Relaxed crystal structures

TlSr2Sm2Ni2O9 (Fmm2), relaxed in r2SCAN:
{"group": "Fmm2", "cell": {"a": 5.301, "b": 29.414, "c": 5.334}, "sites": [["Tl", "4a", 0, 0, 0], ["Sr", "8c", 0, 0.0849, 0.4713], ["Sm", "8c", 0, 0.2026, 0.4707], ["Ni", "8c", 0, 0.1469, 0.9704], ["O", "4a", 0, 0, 0.4376], ["O", "8c", 0, 0.0716, 0.964], ["O", "8c", 0, 0.2195, 0.9701], ["O", "16e", 0.2503, 0.1501, 0.7207]]}

Sr2NiRh3O8 (R-3m), relaxed in r2SCAN:
{"group": "R-3m", "cell": {"a": 6.164, "c": 16.956}, "sites": [["Ni", "3a", 0, 0, 0], ["Rh", "9e", 0.5, 0, 0], ["Sr", "6c", 0, 0, 0.1699], ["O", "6c", 0, 0, 0.3868], ["O", "18h", 0.5, 0.5, 0.396]]}

AgNi2PdO4 (C2/m), relaxed in r2SCAN:
{"group": "C2/m", "cell": {"a": 12.209, "b": 2.889, "c": 5.017, "beta": 97.81}, "sites": [["Pd", "2a", 0, 0, 0], ["Ag", "2d", 0, 0.5, 0.5], ["Ni", "4i", 0.2509, 0, 0.7508], ["O", "4i", 0.1665, 0, 0.0534], ["O", "4i", 0.671, 0, 0.5584]]}

AgNiCoPdO4 (P2/m), relaxed in r2SCAN:
{"group": "P2/m", "cell": {"a": 4.979, "b": 2.855, "c": 6.293, "beta": 105.83}, "sites": [["Pd", "1a", 0, 0, 0], ["Ag", "1e", 0.5, 0.5, 0], ["Ni", "1f", 0, 0.5, 0.5], ["Co", "1g", 0.5, 0, 0.5], ["O", "2m", 0.1155, 0, 0.3329], ["O", "2n", 0.61, 0.5, 0.345]]}

LiNi4O5 (I4/m), relaxed in r2SCAN:
{"group": "I4/m", "cell": {"a": 6.575, "c": 4.031}, "sites": [["Li", "2a", 0, 0, 0], ["Ni", "8h", 0.2062, 0.4006, 0], ["O", "2b", 0, 0, 0.5], ["O", "8h", 0.3108, 0.1085, 0]]}

LiNi6O7 (R-3), relaxed in r2SCAN:
{"group": "R-3", "cell": {"a": 7.726, "c": 7.159}, "sites": [["Li", "3a", 0, 0, 0], ["Ni", "18f", 0.4263, 0.1433, 0.0022], ["O", "3b", 0, 0, 0.5], ["O", "18f", 0.0463, 0.244, 0.1734]]}

Ni12O13 (R-3), relaxed in r2SCAN:
{"group": "R-3", "cell": {"a": 10.54, "c": 7.146}, "sites": [["Ni", "18f", 0.2993, 0.0728, -0.0018], ["Ni", "18f", 0.616, 0.1565, 0.0051], ["O", "3b", 0, 0, 0.5], ["O", "18f", 0.9463, 0.8076, 0.179], ["O", "18f", 0.6413, 0.7454, 0.1652]]}

LiNi6O7 (C2/m), relaxed in r2SCAN:
{"group": "C2/m", "cell": {"a": 9.23, "b": 4.119, "c": 6.537, "beta": 98.21}, "sites": [["Li", "2a", 0, 0, 0], ["Ni", "4i", 0.4311, 0, 0.2794], ["Ni", "4i", 0.8578, 0, 0.5758], ["Ni", "4i", 0.2862, 0, 0.8622], ["O", "2b", 0, 0.5, 0], ["O", "4i", 0.2205, 0, 0.15], ["O", "4i", 0.9251, 0, 0.2978], ["O", "4i", 0.6423, 0, 0.4276]]}
